Relaxed crystal structures

Li3Ni4RuO8 (R-3m), relaxed in r2SCAN:
{"group": "R-3m", "cell": {"a": 5.797, "c": 14.448}, "sites": [["Ru", "3a", 0, 0, 0], ["Li", "9e", 0.5, 0, 0], ["Ni", "3b", 0, 0, 0.5], ["Ni", "9d", 0.5, 0, 0.5], ["O", "6c", 0, 0, 0.238], ["O", "18h", 0.1622, 0.3244, 0.0823]]}

CsNiO2 (Cmce), relaxed in r2SCAN:
{"group": "Cmce", "cell": {"a": 5.934, "b": 12.279, "c": 8.246}, "sites": [["Cs", "8f", 0, 0.3354, 0.0739], ["Ni", "8f", 0, 0.0485, 0.1447], ["O", "8f", 0, 0.0969, 0.928], ["O", "8e", 0.25, 0.0929, 0.25]]}

Cs3RbNi4O8 (Cm), relaxed in r2SCAN:
{"group": "Cm", "cell": {"a": 12.175, "b": 5.906, "c": 8.185, "beta": 90.98}, "sites": [["Rb", "2a", 0.3354, 0, 0.0739], ["Cs", "2a", 0.1607, 0, 0.585], ["Cs", "2a", 0.8276, 0, 0.4297], ["Cs", "2a", 0.6626, 0, 0.9376], ["Ni", "2a", 0.0457, 0, 0.1547], ["Ni", "2a", 0.4442, 0, 0.6522], ["Ni", "2a", 0.5424, 0, 0.3639], ["Ni", "2a", 0.9466, 0, 0.8632], ["O", "2a", 0.0938, 0, 0.9378], ["O", "2a", 0.396, 0, 0.4305], ["O", "2a", 0.5904, 0, 0.5841], ["O", "2a", 0.8981, 0, 0.0809], ["O", "4b", 0.0908, 0.2511, 0.2605], ["O", "4b", 0.8984, 0.2523, 0.7607]]}

Li3MgNi4O8 (C2/m), relaxed in r2SCAN:
{"group": "C2/m", "cell": {"a": 10.02, "b": 5.793, "c": 5.784, "beta": 125.23}, "sites": [["Li", "2a", 0, 0, 0], ["Li", "4e", 0.25, 0.25, 0], ["Mg", "2b", 0, 0.5, 0], ["Ni", "2c", 0, 0, 0.5], ["Ni", "4f", 0.25, 0.25, 0.5], ["Ni", "2d", 0, 0.5, 0.5], ["O", "4i", 0.2507, 0, 0.7614], ["O", "4i", 0.2425, 0, 0.2814], ["O", "8j", 0.9837, 0.2669, 0.7157]]}

Na3CaNi4O8 (C2/m), relaxed in r2SCAN:
{"group": "C2/m", "cell": {"a": 10.262, "b": 6.108, "c": 6.22, "beta": 124.24}, "sites": [["Na", "2a", 0, 0, 0], ["Na", "4e", 0.25, 0.25, 0], ["Ca", "2b", 0, 0.5, 0], ["Ni", "2c", 0, 0, 0.5], ["Ni", "4f", 0.25, 0.25, 0.5], ["Ni", "2d", 0, 0.5, 0.5], ["O", "4i", 0.2385, 0, 0.6883], ["O", "4i", 0.2779, 0, 0.2921], ["O", "8j", 0.9753, 0.2536, 0.6993]]}

RbK3Ni4O8 (Cmm2), relaxed in r2SCAN:
{"group": "Cmm2", "cell": {"a": 6.916, "b": 8.32, "c": 7.904}, "sites": [["Rb", "2a", 0, 0, 0], ["K", "2b", 0, 0.5, 0.0127], ["K", "4c", 0.25, 0.25, 0.6931], ["Ni", "2a", 0, 0, 0.4283], ["Ni", "2b", 0, 0.5, 0.4337], ["Ni", "4c", 0.25, 0.25, 0.2749], ["O", "2a", 0, 0, 0.6518], ["O", "2b", 0, 0.5, 0.6585], ["O", "4c", 0.25, 0.25, 0.0506], ["O", "4d", 0.2518, 0, 0.3247], ["O", "4e", 0, 0.2494, 0.3822]]}

Li3MgNi4O8 (R-3m), relaxed in r2SCAN:
{"group": "R-3m", "cell": {"a": 5.769, "c": 14.255}, "sites": [["Ni", "3a", 0, 0, 0], ["Li", "9e", 0.5, 0, 0], ["Mg", "3b", 0, 0, 0.5], ["Ni", "9d", 0.5, 0, 0.5], ["O", "6c", 0, 0, 0.2539], ["O", "18h", 0.1556, 0.3112, 0.0948]]}

Li3MgNi4O8 (P-1), relaxed in r2SCAN:
{"group": "P-1", "cell": {"a": 5.772, "b": 5.773, "c": 5.773, "alpha": 119.63, "beta": 119.88, "gamma": 59.8}, "sites": [["Li", "1a", 0, 0, 0], ["Li", "1c", 0, 0.5, 0], ["Li", "1d", 0.5, 0, 0], ["Ni", "1e", 0.5, 0.5, 0], ["Ni", "1b", 0, 0, 0.5], ["Ni", "1h", 0.5, 0.5, 0.5], ["Ni", "1f", 0.5, 0, 0.5], ["Mg", "1g", 0, 0.5, 0.5], ["O", "2i", 0.2657, 0.2336, 0.7302], ["O", "2i", 0.2798, 0.2533, 0.2827], ["O", "2i", 0.7373, 0.2742, 0.7376], ["O", "2i", 0.265, 0.7307, 0.7306]]}

Li3MgNi4O8 (P2/m), relaxed in r2SCAN:
{"group": "P2/m", "cell": {"a": 5.784, "b": 2.824, "c": 8.396, "beta": 90.62}, "sites": [["Mg", "1a", 0, 0, 0], ["Ni", "1d", 0.5, 0, 0], ["Ni", "2n", 0.2521, 0.5, 0.2518], ["Li", "2n", 0.7393, 0.5, 0.2531], ["Ni", "1c", 0, 0, 0.5], ["Li", "1g", 0.5, 0, 0.5], ["O", "2n", 0.249, 0.5, -0.0016], ["O", "2m", 0.0297, 0, 0.2505], ["O", "2m", 0.4721, 0, 0.2497], ["O", "2n", 0.222, 0.5, 0.5019]]}

Na3MgNi4O8 (P2/m), relaxed in r2SCAN:
{"group": "P2/m", "cell": {"a": 6.07, "b": 2.859, "c": 8.82, "beta": 89.09}, "sites": [["Mg", "1a", 0, 0, 0], ["Ni", "1d", 0.5, 0, 0], ["Ni", "2n", 0.2413, 0.5, 0.2428], ["Na", "2n", 0.7397, 0.5, 0.2515], ["Ni", "1c", 0, 0, 0.5], ["Na", "1g", 0.5, 0, 0.5], ["O", "2n", 0.2453, 0.5, 0.0045], ["O", "2m", 0.0335, 0, 0.2473], ["O", "2m", 0.4481, 0, 0.235], ["O", "2n", 0.2053, 0.5, 0.4883]]}

Na3ZnNi4O8 (P2/m), relaxed in r2SCAN:
{"group": "P2/m", "cell": {"a": 6.096, "b": 2.853, "c": 8.862, "beta": 88.45}, "sites": [["Zn", "1a", 0, 0, 0], ["Ni", "1d", 0.5, 0, 0], ["Ni", "2n", 0.2439, 0.5, 0.245], ["Na", "2n", 0.7442, 0.5, 0.2497], ["Ni", "1c", 0, 0, 0.5], ["Na", "1g", 0.5, 0, 0.5], ["O", "2n", 0.2475, 0.5, 0.0067], ["O", "2m", 0.0373, 0, 0.2526], ["O", "2m", 0.4506, 0, 0.234], ["O", "2n", 0.2058, 0.5, 0.4895]]}

Na3MgNi4O8 (C2/m), relaxed in r2SCAN:
{"group": "C2/m", "cell": {"a": 10.6, "b": 5.784, "c": 5.972, "beta": 123.67}, "sites": [["Na", "2a", 0, 0, 0], ["Na", "4e", 0.25, 0.25, 0], ["Mg", "2b", 0, 0.5, 0], ["Ni", "2c", 0, 0, 0.5], ["Ni", "2d", 0, 0.5, 0.5], ["Ni", "4f", 0.25, 0.25, 0.5], ["O", "4i", 0.2489, 0, 0.7104], ["O", "4i", 0.258, 0, 0.3022], ["O", "8j", 0.0078, 0.2707, 0.28]]}
